Relaxed structures from a DFT study of Zn(acac)2 adsorbed on hydroxylated α-Al2O3(0001), with 15.3 bridging OH per nm²

They can include metastable forms and reference structures, such as a clean host or a free molecule. Learned potentials proposed many of the starting structures, and made any amorphous part.

The free adsorbate (C10H14O4Zn), relaxed in r2SCAN+rVV10:
29
C10H14O4Zn
Zn 0.003 0.002 -0.007
C 2.056 -2.57 2.592
C 1.796 -1.496 1.574
O 0.57 -1.322 1.279
C 2.88 -0.785 1.039
C 2.812 0.24 0.084
C 4.083 0.895 -0.377
O 1.75 0.691 -0.453
H 3.113 -2.689 2.817
H 1.512 -2.33 3.507
H 1.652 -3.514 2.222
H 3.863 -1.054 1.397
H 4.968 0.483 0.103
H 4.023 1.966 -0.174
H 4.168 0.782 -1.459
C -3.258 2.538 0.712
C -2.398 1.481 0.081
O -1.266 1.306 0.638
C -2.881 0.785 -1.037
C -2.209 -0.224 -1.743
C -2.883 -0.864 -2.923
O -1.046 -0.671 -1.481
H -4.214 2.659 0.209
H -3.426 2.28 1.759
H -2.718 3.486 0.703
H -3.867 1.052 -1.389
H -2.254 -0.732 -3.805
H -3.872 -0.456 -3.116
H -2.96 -1.939 -2.747

A slab (Al49C10H35O88Zn), relaxed in r2SCAN+rVV10 with the first 35 atoms held:
183
Lattice="12.5758 0 0 -6.2879 10.891 0 0 0 31" pbc="T T F"
Al 0.001 0 5
Al 8.085 1.556 5
Al 3.594 3.112 5
Al -0.897 4.668 5
Al 7.187 6.224 5
Al 2.696 7.78 5
Al -1.796 9.335 5
O 11.002 0.59 5.137
O 1.299 1.069 5.137
O 3.871 1.453 5.137
O 6.511 2.146 5.137
O 9.383 2.625 5.137
O -0.621 3.009 5.137
O 2.019 3.702 5.137
O 4.892 4.181 5.137
O 7.464 4.565 5.137
O -2.472 5.258 5.137
O 0.401 5.737 5.137
O 2.972 6.121 5.137
O 5.612 6.814 5.137
O -4.091 7.293 5.137
O -1.519 7.677 5.137
O 1.121 8.369 5.137
O 3.994 8.848 5.137
O 6.565 9.233 5.137
O -3.37 9.925 5.137
O -0.498 10.404 5.137
O 2.074 10.789 5.137
Al 5.391 1.038 6.002
Al 0.899 2.594 6.002
Al 8.984 4.149 6.002
Al 4.492 5.705 6.002
Al 0.001 7.261 6.002
Al -4.49 8.817 6.002
Al 3.594 10.373 6.002
Al 2.694 0.52 6.281
Al 10.782 2.075 6.281
Al 6.289 3.631 6.28
Al 1.796 5.188 6.282
Al -2.693 6.741 6.281
Al 5.39 8.298 6.28
Al 0.9 9.854 6.281
O 4.273 0.069 7.282
O 6.788 0.562 7.279
O 9.602 0.931 7.276
O -0.215 1.622 7.279
O 2.296 2.117 7.278
O 5.107 2.489 7.283
O 7.871 3.174 7.28
O 10.384 3.669 7.279
O 0.613 4.047 7.28
O 3.376 4.734 7.28
O 5.893 5.223 7.277
O 8.698 5.597 7.281
O -1.116 6.294 7.282
O 1.398 6.785 7.278
O 4.21 7.156 7.278
O 6.973 7.842 7.278
O -3.092 8.339 7.282
O -0.286 8.714 7.28
O 2.482 9.399 7.279
O 4.997 9.891 7.278
O -4.775 10.266 7.282
Al 8.092 1.552 8.142
Al 7.187 6.219 8.146
Al -1.796 9.341 8.148
Al 0.001 0.003 8.153
Al 3.588 3.114 8.153
Al -0.897 4.67 8.162
Al 2.696 7.777 8.153
Al 5.389 1.049 8.613
Al 0.894 2.601 8.614
Al 8.992 4.138 8.611
Al 4.486 5.706 8.608
Al -0.004 7.266 8.615
Al -4.491 8.812 8.607
Al 3.601 10.368 8.611
O 8.357 0.111 9.446
O 11.2 0.459 9.465
O 1.109 0.964 9.464
O 3.86 1.689 9.462
O 6.707 2.041 9.482
O 9.204 2.507 9.47
O -0.616 3.225 9.473
O 2.197 3.602 9.475
O 4.705 4.072 9.454
O 7.465 4.758 9.475
O -2.282 5.143 9.457
O 0.208 5.639 9.466
O 2.972 6.356 9.458
O 5.803 6.689 9.458
O 8.297 7.178 9.468
O -1.528 7.913 9.477
O 1.302 8.265 9.467
O 3.815 8.741 9.47
O 6.573 9.43 9.472
O -3.195 9.819 9.475
O -0.685 10.305 9.458
Al 2.686 0.552 10.378
Al 10.812 2.056 10.416
Al 6.264 3.617 10.396
Al 1.795 5.222 10.4
Al -2.692 6.729 10.373
Al 5.398 8.271 10.389
Al 0.896 9.852 10.386
Al 8.102 1.541 10.697
Al 3.582 3.162 10.727
Al -0.898 4.676 10.744
Al 7.163 6.188 10.714
Al 2.682 7.812 10.729
Al -1.813 9.379 10.713
Al 6.287 10.855 10.727
O 9.63 1.075 11.542
O 4.077 0.034 11.59
O 6.936 0.466 11.579
H 4.833 0.648 11.587
O -0.425 1.471 11.635
O 2.382 2.085 11.603
O 5.112 2.657 11.557
O -2.038 3.544 11.565
H 8.497 3.717 11.551
O 0.64 4.362 11.645
O 3.184 4.686 11.604
O 6.032 5.078 11.572
H 3.933 5.304 11.635
O 8.721 5.771 11.553
O -1.337 6.232 11.608
O 1.531 6.715 11.585
H -0.568 6.828 11.645
O 4.221 7.312 11.569
O 6.764 7.699 11.643
O -3 8.288 11.629
O -0.294 8.912 11.589
O 2.279 9.342 11.617
O 5.167 9.734 11.616
H 3.013 9.981 11.613
O -4.734 10.564 11.632
H 0.409 1.946 11.712
O 7.754 3.087 11.685
H 7.604 8.173 11.655
H 1.041 3.525 11.894
H -4.302 9.74 11.875
H 2.652 1.717 12.449
H 1.777 6.342 12.434
H 7.226 0.195 12.454
H 9.765 1.157 12.492
H 5.245 2.722 12.512
H 10.622 3.377 12.511
H 6.202 4.928 12.512
H 8.886 5.951 12.483
H 4.367 7.567 12.48
H -2.629 7.965 12.458
H -0.13 9.197 12.49
H 5.544 9.508 12.469
Zn 7.795 2.939 13.728
H 3.9 0.273 13.859
H -0.712 5.147 13.858
H 6.407 7.359 13.911
H 2.936 9.376 13.965
O 8.657 1.174 14.188
O 5.999 2.132 14.158
O 9.615 3.706 14.175
O 6.979 4.721 14.202
C 5.752 0.967 14.6
C -2.679 4.868 14.597
C 7.567 5.764 14.636
C 8.104 0.129 14.652
C 4.306 0.628 14.814
C -1.223 5.148 14.826
C 8.951 5.885 14.832
C 6.683 6.95 14.89
C 2.728 9.859 14.926
C 0.435 10.873 14.861
H 3.757 1.521 15.112
H -3.259 6.823 15.227
H -1.054 6.108 15.312
H 0.091 9.935 15.276
H 3.67 10.224 15.337
H -0.793 4.345 15.427
H 5.773 6.624 15.395
H 7.179 7.728 15.469
H 2.281 9.124 15.594
H -2.116 10.731 15.555

A slab (Al49C10H35O88Zn), relaxed in r2SCAN+rVV10 with the first 35 atoms held:
183
Lattice="12.5758 0 0 -6.2879 10.891 0 0 0 31" pbc="T T F"
Al 0.001 0 5
Al 8.085 1.556 5
Al 3.594 3.112 5
Al -0.897 4.668 5
Al 7.187 6.224 5
Al 2.696 7.78 5
Al -1.796 9.335 5
O 11.002 0.59 5.137
O 1.299 1.069 5.137
O 3.871 1.453 5.137
O 6.511 2.146 5.137
O 9.383 2.625 5.137
O -0.621 3.009 5.137
O 2.019 3.702 5.137
O 4.892 4.181 5.137
O 7.464 4.565 5.137
O -2.472 5.258 5.137
O 0.401 5.737 5.137
O 2.972 6.121 5.137
O 5.612 6.814 5.137
O -4.091 7.293 5.137
O -1.519 7.677 5.137
O 1.121 8.369 5.137
O 3.994 8.848 5.137
O 6.565 9.233 5.137
O -3.37 9.925 5.137
O -0.498 10.404 5.137
O 2.074 10.789 5.137
Al 5.391 1.038 6.002
Al 0.899 2.594 6.002
Al 8.984 4.149 6.002
Al 4.492 5.705 6.002
Al 0.001 7.261 6.002
Al -4.49 8.817 6.002
Al 3.594 10.373 6.002
Al 2.695 0.519 6.281
Al 10.78 2.075 6.281
Al 6.289 3.631 6.282
Al 1.798 5.187 6.28
Al -2.694 6.742 6.281
Al 5.391 8.299 6.281
Al 0.9 9.854 6.28
O 4.276 0.066 7.28
O 6.788 0.558 7.278
O 9.597 0.933 7.279
O -0.216 1.622 7.28
O 2.299 2.113 7.28
O 5.104 2.487 7.281
O 7.87 3.178 7.28
O 10.382 3.671 7.278
O 0.615 4.044 7.278
O 3.378 4.733 7.279
O 5.892 5.226 7.28
O 8.7 5.601 7.28
O -1.113 6.288 7.279
O 1.4 6.782 7.277
O 4.209 7.155 7.279
O 6.971 7.845 7.28
O -3.093 8.342 7.28
O -0.282 8.712 7.277
O 2.48 9.4 7.279
O 4.992 9.895 7.276
O -4.772 10.268 7.282
Al -0.896 4.666 8.15
Al 2.698 7.779 8.15
Al -1.792 9.336 8.142
Al 8.085 1.554 8.152
Al 3.594 3.111 8.152
Al 7.189 6.224 8.151
Al 6.286 10.889 8.152
Al 5.391 1.036 8.611
Al 0.896 2.594 8.611
Al 8.98 4.147 8.611
Al 4.491 5.703 8.611
Al 0.004 7.262 8.609
Al -4.491 8.823 8.615
Al 3.589 10.374 8.613
O -1.527 7.893 9.448
O 8.359 0.119 9.463
O 11.187 0.476 9.467
O 1.106 0.96 9.462
O 3.87 1.659 9.48
O 6.698 2.039 9.457
O 9.2 2.519 9.467
O -0.621 3.234 9.464
O 2.207 3.591 9.461
O 4.705 4.07 9.465
O 7.464 4.788 9.469
O -2.29 5.144 9.469
O 0.216 5.632 9.466
O 2.975 6.342 9.466
O 5.796 6.697 9.471
O 8.298 7.188 9.463
O 1.311 8.255 9.462
O 3.813 8.742 9.463
O 6.562 9.453 9.461
O -3.177 9.826 9.485
O -0.687 10.294 9.469
Al 2.669 0.527 10.398
Al 10.783 2.073 10.388
Al 6.289 3.624 10.388
Al 1.801 5.184 10.384
Al -2.699 6.739 10.383
Al 5.392 8.296 10.385
Al 0.912 9.849 10.413
Al 12.555 0.019 10.727
Al 8.068 1.569 10.723
Al 3.575 3.122 10.725
Al -0.92 4.689 10.72
Al 7.165 6.236 10.723
Al 2.678 7.8 10.717
Al -1.793 9.327 10.697
O -0.262 8.867 11.541
O 6.92 0.451 11.558
H 4.894 0.621 11.554
O 9.612 1.096 11.56
O -0.424 1.544 11.624
O 2.436 2 11.572
H 0.339 2.148 11.643
O 5.119 2.653 11.565
O 7.67 3.098 11.625
O -2.043 3.56 11.615
H 8.424 3.713 11.637
O 0.621 4.218 11.574
O 3.177 4.651 11.625
O 6.038 5.109 11.612
H 3.933 5.263 11.647
O 8.708 5.78 11.581
O -1.317 6.22 11.616
O 1.553 6.666 11.609
H -0.572 6.846 11.608
O 4.218 7.325 11.578
O 6.776 7.769 11.617
O -2.946 8.241 11.587
H 7.533 8.381 11.605
O 2.28 9.312 11.626
O 5.149 9.777 11.617
O -4.76 10.449 11.561
H 3.015 9.946 11.663
O -2.135 10.878 11.688
H -1.642 3.256 12.433
H 6.403 4.81 12.448
H 1.95 6.398 12.441
H -2.632 7.957 12.449
H 7.016 0.277 12.501
H 9.792 1.283 12.48
H 2.605 1.834 12.51
H 5.265 2.89 12.485
H 0.771 4.491 12.478
H 8.873 6.062 12.483
H 4.344 7.643 12.472
H -0.125 8.948 12.49
H 5.542 9.514 12.452
H -4.621 10.504 12.514
Zn -2.083 10.726 13.723
H 8.09 2.494 13.866
H 2.804 4.256 13.861
H -0.515 6.326 13.944
H 6.686 7.956 13.892
O 6.007 0.634 14.197
O 3.348 1.597 14.21
O -1.171 8.982 14.188
O -3.852 9.873 14.182
C 6.256 1.8 14.625
C 3.913 2.654 14.64
C -4.062 8.703 14.627
C -1.693 7.921 14.653
C 7.706 2.137 14.829
C 7.078 8.324 14.85
C 5.29 2.795 14.863
C 3.012 3.836 14.853
C -0.748 6.782 14.913
C -3.066 7.741 14.879
H 8.256 1.241 15.117
H 6.507 9.203 15.149
H 2.071 3.505 15.294
H 5.637 3.743 15.254
H -3.384 6.793 15.292
H 0.177 7.166 15.342
H 3.471 4.606 15.47
H 7.849 2.924 15.569
H -1.18 6.02 15.561
H 6.969 7.534 15.592

A slab (Al49C10H35O88Zn), relaxed in r2SCAN+rVV10 with the first 35 atoms held:
183
Lattice="12.5758 0 0 -6.2879 10.891 0 0 0 31" pbc="T T F"
Al 0.001 0 5
Al 8.085 1.556 5
Al 3.594 3.112 5
Al -0.897 4.668 5
Al 7.187 6.224 5
Al 2.696 7.78 5
Al -1.796 9.335 5
O 11.002 0.59 5.137
O 1.299 1.069 5.137
O 3.871 1.453 5.137
O 6.511 2.146 5.137
O 9.383 2.625 5.137
O -0.621 3.009 5.137
O 2.019 3.702 5.137
O 4.892 4.181 5.137
O 7.464 4.565 5.137
O -2.472 5.258 5.137
O 0.401 5.737 5.137
O 2.972 6.121 5.137
O 5.612 6.814 5.137
O -4.091 7.293 5.137
O -1.519 7.677 5.137
O 1.121 8.369 5.137
O 3.994 8.848 5.137
O 6.565 9.233 5.137
O -3.37 9.925 5.137
O -0.498 10.404 5.137
O 2.074 10.789 5.137
Al 5.391 1.038 6.002
Al 0.899 2.594 6.002
Al 8.984 4.149 6.002
Al 4.492 5.705 6.002
Al 0.001 7.261 6.002
Al -4.49 8.817 6.002
Al 3.594 10.373 6.002
Al 2.695 0.519 6.281
Al 10.78 2.075 6.282
Al 6.289 3.631 6.28
Al 1.797 5.186 6.281
Al -2.694 6.743 6.281
Al 5.392 8.299 6.281
Al 0.898 9.854 6.281
O 4.275 0.066 7.28
O 6.79 0.557 7.28
O 9.595 0.931 7.28
O -0.215 1.622 7.28
O 2.298 2.115 7.278
O 5.106 2.489 7.278
O 7.869 3.177 7.279
O 10.383 3.67 7.279
O 0.615 4.045 7.279
O 3.378 4.732 7.279
O 5.892 5.226 7.277
O 8.701 5.6 7.279
O -1.114 6.289 7.28
O 1.399 6.787 7.281
O 4.21 7.157 7.277
O 6.971 7.845 7.28
O -3.092 8.339 7.276
O -0.281 8.712 7.282
O 2.479 9.401 7.28
O 4.991 9.893 7.278
O -4.776 10.268 7.279
Al 3.595 3.111 8.149
Al 2.7 7.781 8.144
Al 8.085 1.556 8.151
Al -0.896 4.669 8.151
Al 7.189 6.223 8.15
Al -1.799 9.333 8.152
Al -6.288 10.889 8.153
Al 5.386 1.038 8.611
Al 0.895 2.591 8.611
Al 8.982 4.147 8.611
Al 4.495 5.707 8.609
Al 0.001 7.268 8.615
Al -4.496 8.819 8.614
Al 3.594 10.372 8.611
O 2.965 6.338 9.448
O 8.361 0.104 9.478
O 11.188 0.484 9.458
O 1.114 0.963 9.467
O 3.871 1.679 9.465
O 6.697 2.037 9.459
O 9.196 2.514 9.464
O -0.621 3.233 9.469
O 2.201 3.588 9.467
O 4.707 4.077 9.466
O 7.466 4.787 9.465
O -2.289 5.142 9.471
O 0.213 5.632 9.464
O 5.802 6.7 9.464
O 8.304 7.187 9.463
O -1.522 7.897 9.462
O 1.314 8.271 9.486
O 3.804 8.74 9.47
O 6.561 9.455 9.465
O -3.187 9.811 9.468
O -0.692 10.294 9.461
Al 2.698 0.517 10.389
Al 10.779 2.069 10.388
Al 6.292 3.629 10.384
Al 1.793 5.183 10.382
Al -2.692 6.741 10.385
Al 5.402 8.293 10.416
Al 0.872 9.862 10.396
Al 12.558 0.014 10.724
Al 8.064 1.566 10.722
Al 3.571 3.133 10.719
Al -0.919 4.68 10.724
Al 7.17 6.245 10.718
Al 2.698 7.772 10.7
Al -1.818 9.354 10.729
O 4.23 7.309 11.541
H 3.097 9.96 11.549
O 6.922 0.444 11.564
H 4.829 0.594 11.643
O 9.606 1.099 11.566
O -0.415 1.543 11.624
O 2.447 2.004 11.614
H 0.339 2.158 11.635
O 5.11 2.665 11.577
O 7.669 3.095 11.624
O -2.048 3.555 11.611
H 8.428 3.704 11.644
O 0.624 4.223 11.579
O 3.172 4.664 11.614
O 6.05 5.109 11.617
H 3.914 5.293 11.607
O 8.71 5.77 11.578
O -1.309 6.214 11.618
O 1.546 6.685 11.588
H -0.551 6.826 11.604
O 6.771 7.757 11.626
O -2.935 8.221 11.618
O -0.267 8.892 11.564
O 5.121 9.788 11.563
O -4.763 10.433 11.561
O -2.221 10.88 11.624
H 7.506 8.391 11.665
O 2.357 9.326 11.688
H 2.848 1.703 12.433
H -1.686 3.257 12.45
H 6.475 4.831 12.432
H 7.072 0.278 12.504
H 9.733 1.353 12.485
H 5.241 2.959 12.478
H 0.801 4.493 12.482
H 8.838 6.088 12.471
H 1.856 6.392 12.451
H 4.364 7.422 12.489
H -2.541 7.955 12.452
H -0.123 8.946 12.515
H 5.224 9.635 12.509
H -4.585 10.623 12.481
Zn 2.417 9.213 13.727
H 7.155 2.711 13.829
H -0.079 1.056 13.902
H 4.358 5.035 13.891
H -1.291 6.337 13.891
O 7.759 0.042 14.2
O 3.412 7.516 14.185
O 0.689 8.281 14.197
O 4.173 10.101 14.212
C 10.648 0.385 14.646
C 8.267 1.126 14.631
C 2.939 6.419 14.617
C 0.536 7.096 14.622
C 7.309 2.267 14.821
C 1.576 6.171 14.84
C 12.077 0.785 14.878
C 9.633 1.334 14.869
C 3.944 5.329 14.86
C -0.879 6.652 14.858
H 6.354 1.889 15.187
H 1.303 5.2 15.23
H -1.469 7.49 15.23
H 9.928 2.299 15.262
H 3.508 4.454 15.339
H -6.227 10.828 15.274
H -0.409 1.641 15.546
H 7.698 3.033 15.489
H 4.76 5.723 15.468
H -0.939 5.813 15.551
